Relaxed structures: Cmce BaB2Se6(001) on Fm-3m Mg2Ge(110)

2 cells of BaB2Se6(001) on 3 of Mg2Ge(110), with [010] along [1-1-2]; the film is strained by +0.9% and −2.6% in the plane and +0.7% along its normal. The learned potential PET-MAD placed the film on the substrate, for up to three pairs of terminations. DFT then relaxed up to 6 Å on each side of the interface, with the rest of the substrate held and the rest of the film rigid, and the same atoms of each slab alone.

The interface (16 B, 8 Ba, 30 Ge, 60 Mg and 48 Se atoms), relaxed in r2SCAN+rVV10:
162
Lattice="4.4848 6.3425 0 -8.9696 6.3425 0 0 0 53.76" pbc="T T F"
Ge -2.241 3.172 6.542
Ge 2.244 3.172 6.542
Ge -2.241 9.514 6.542
Mg 0.001 1.714 6.635
Mg -4.484 4.628 6.638
Mg 0.001 4.628 6.638
Mg -4.484 8.056 6.635
Mg 0.001 8.056 6.635
Mg -4.484 10.97 6.638
Ge 0 0 8.758
Mg -2.242 1.612 8.789
Mg -2.241 4.732 8.788
Mg 2.244 4.732 8.788
Ge -4.485 6.343 8.758
Ge 0 6.343 8.758
Mg -6.727 7.954 8.789
Mg -2.242 7.954 8.789
Mg -2.241 11.074 8.788
Mg 0 1.586 11.056
Ge -2.242 3.171 11.056
Ge 2.242 3.171 11.056
Mg -4.485 4.757 11.056
Mg 0 4.757 11.056
Mg -4.485 7.928 11.056
Mg 0 7.928 11.056
Ge -2.242 9.514 11.056
Mg -4.485 11.099 11.056
Ge 0 0 13.298
Mg -2.242 1.586 13.298
Mg -6.727 4.757 13.298
Mg -2.242 4.757 13.298
Mg 2.242 4.757 13.298
Ge -4.485 6.343 13.298
Ge 0 6.343 13.298
Mg -6.727 7.928 13.298
Mg -2.242 7.928 13.298
Mg 0 1.586 15.541
Ge -2.242 3.171 15.541
Ge 2.242 3.171 15.541
Mg -4.485 4.757 15.541
Mg 0 4.757 15.541
Mg -4.485 7.928 15.541
Mg 0 7.928 15.541
Ge -2.242 9.514 15.541
Mg -4.485 11.099 15.541
Ge 0 0 17.783
Mg -2.242 1.586 17.783
Mg -6.727 4.757 17.783
Mg -2.242 4.757 17.783
Mg 2.242 4.757 17.783
Ge -4.485 6.343 17.783
Ge 0 6.343 17.783
Mg -6.727 7.928 17.783
Mg -2.242 7.928 17.783
Mg 0 1.586 20.025
Ge -2.242 3.171 20.025
Ge 2.242 3.171 20.025
Mg -4.485 4.757 20.025
Mg 0 4.757 20.025
Mg -4.485 7.928 20.025
Mg 0 7.928 20.025
Ge -2.242 9.514 20.025
Mg -4.485 11.099 20.025
Ge -8.959 6.347 22.23
Mg -6.698 4.742 22.283
Mg -2.242 4.762 22.294
Mg 2.261 4.77 22.261
Ge 0.006 6.335 22.271
Ge -4.462 6.351 22.286
Mg -6.715 7.916 22.269
Mg -2.202 7.935 22.305
Mg 2.224 7.933 22.294
Mg 0.039 4.63 24.449
Mg -0.018 1.583 24.467
Mg -4.508 4.732 24.531
Mg -4.469 8.062 24.486
Ge -6.706 9.506 24.459
Mg -4.401 11.114 24.482
Ge -2.248 3.156 24.578
Mg 0.018 7.929 24.596
Ge -2.199 9.496 24.55
Mg 2.377 4.808 26.629
Ge -0.182 6.112 26.584
Ge -8.931 6.355 26.606
Ge -4.336 6.545 26.62
Mg -6.8 7.909 26.736
Mg -2.41 4.69 26.93
Mg -6.686 4.818 26.869
Mg -2.027 1.617 27.095
Mg -2.028 8 27.28
Se -4.26 3.17 28.071
Se -3.495 9.751 28.512
Se 1.07 6.266 28.636
Se 2.134 3.202 28.831
Se -5.442 6.24 28.803
Se -1.169 3.105 29.294
B 0.358 8.034 29.465
B -5.99 7.92 29.861
Se -1.496 7.518 30.122
B 0.605 3.061 30.407
B -2.75 9.165 30.382
Se -2.635 1.988 30.878
Se -7.696 7.56 30.956
Ba -5.268 11.473 31.035
Ba -3.403 5.083 31.155
Se -4.525 8.342 31.239
Se -2.047 10.56 31.658
Se 0.555 4.444 31.814
Se -4.062 6.46 34.015
Se 2.665 6.46 34.015
Se -2.404 3.238 34.497
Se -7.609 6.93 34.489
Se -0.882 6.93 34.489
Se -4.646 9.58 34.497
Ba 0.893 3.915 35.468
B -2.573 6.368 35.457
B 4.155 6.368 35.457
B -4.615 7.813 35.487
B 2.112 7.813 35.487
Ba -1.349 10.258 35.468
Se -2.535 4.599 36.439
Se -4.777 10.941 36.439
Se -6.307 7.25 36.453
Se 0.42 7.25 36.453
Se -0.885 1.373 36.933
Se -3.127 7.715 36.933
Se -5.376 4.542 39.19
Se 1.351 4.542 39.19
Se -1.826 4.085 39.67
Se -7.008 7.766 39.684
Se -0.281 7.766 39.684
Se -4.068 10.428 39.67
B -0.133 4.641 40.64
Ba -3.59 7.082 40.648
Ba 3.137 7.082 40.648
B -2.375 10.984 40.64
B 1.911 3.195 40.663
B -0.331 9.537 40.663
Se -3.129 3.763 41.635
Se -6.886 6.409 41.63
Se -0.159 6.409 41.63
Se -5.371 10.105 41.635
Se 0.422 3.281 42.105
Se -1.821 9.624 42.105
Se -3.944 6.633 44.326
Se 2.783 6.633 44.326
Se -2.51 3.36 44.91
Se -7.508 6.883 44.907
Se -0.781 6.883 44.907
Se -4.752 9.703 44.91
Ba 0.914 3.977 45.531
Ba -1.328 10.319 45.531
B -2.53 6.476 45.846
B 4.198 6.476 45.846
B -4.564 7.915 45.849
B 2.163 7.915 45.849
Se -6.17 7.198 46.848
Se 0.557 7.198 46.848
Se -2.676 4.723 46.853
Se -4.918 11.066 46.853
Se -0.81 1.549 47.242
Se -3.053 7.892 47.242

The strained slab of Cmce BaB2Se6(001) alone (16 B, 8 Ba and 48 Se atoms), relaxed in r2SCAN+rVV10:
72
Lattice="4.4848 6.3425 0 -8.9696 6.3425 0 0 0 32" pbc="T T F"
Se -5.127 4.802 6.843
Se 1.6 4.801 6.844
Se -1.531 4.117 7.217
Se -6.971 7.964 7.216
Se -0.244 7.964 7.216
Se -3.773 10.461 7.218
B -4.614 3.376 8.231
B 2.113 3.375 8.232
B -6.641 4.811 8.232
B 0.085 4.81 8.232
Ba -1.171 0.888 8.513
Ba -3.413 7.231 8.513
Se -2.863 3.803 9.163
Se -6.824 6.604 9.164
Se -0.098 6.604 9.163
Se -5.106 10.146 9.164
Se 0.681 3.501 9.746
Se -1.561 9.844 9.746
Se -3.898 6.541 11.952
Se 2.829 6.541 11.952
Se -2.24 3.318 12.434
Se -7.445 7.01 12.426
Se -0.718 7.01 12.426
Se -4.482 9.661 12.434
Ba 1.057 3.996 13.405
B -2.409 6.449 13.394
B 4.319 6.449 13.394
B -4.451 7.894 13.424
B 2.276 7.894 13.424
Ba -1.185 10.338 13.405
Se -2.371 4.679 14.376
Se -6.143 7.33 14.39
Se 0.584 7.33 14.39
Se -4.613 11.022 14.376
Se -0.721 1.454 14.87
Se -2.963 7.796 14.87
Se -5.212 4.622 17.127
Se 1.515 4.622 17.127
Se -1.662 4.166 17.607
Se -6.844 7.847 17.62
Se -0.117 7.847 17.62
Se -3.904 10.508 17.607
B 2.075 3.275 18.6
B 0.031 4.722 18.577
Ba -3.426 7.163 18.584
Ba 3.301 7.163 18.584
B -0.167 9.618 18.6
B -2.211 11.064 18.577
Se -2.965 3.843 19.572
Se -6.722 6.489 19.567
Se 0.005 6.489 19.567
Se -5.207 10.186 19.572
Se 0.586 3.362 20.042
Se -1.657 9.704 20.042
Se -3.78 6.713 22.263
Se 2.947 6.713 22.263
Se -2.345 3.441 22.847
Se -7.344 6.964 22.844
Se -0.617 6.964 22.844
Se -4.588 9.783 22.847
Ba -5.649 4.057 23.468
Ba 1.078 4.057 23.468
B -0.123 0.214 23.783
B -2.158 1.653 23.786
B -2.366 6.557 23.783
B -4.4 7.995 23.786
Se -2.512 4.804 24.79
Se -6.006 7.278 24.785
Se 0.721 7.278 24.785
Se -4.754 11.146 24.79
Se -0.646 1.63 25.179
Se -2.889 7.972 25.179
